Relaxed crystal structures

CaRh2O4 (Pnma), relaxed in PBE0:
{"group": "Pnma", "cell": {"a": 9.025, "b": 3.093, "c": 10.743}, "sites": [["Ca", "4c", 0.2351, 0.25, 0.1613], ["Rh", "4c", 0.0525, 0.25, 0.3841], ["Rh", "4c", 0.0899, 0.25, 0.9019], ["O", "4c", 0.087, 0.25, 0.5726], ["O", "4c", 0.3068, 0.25, 0.834], ["O", "4c", 0.3828, 0.25, 0.5271], ["O", "4c", 0.4617, 0.25, 0.289]]}
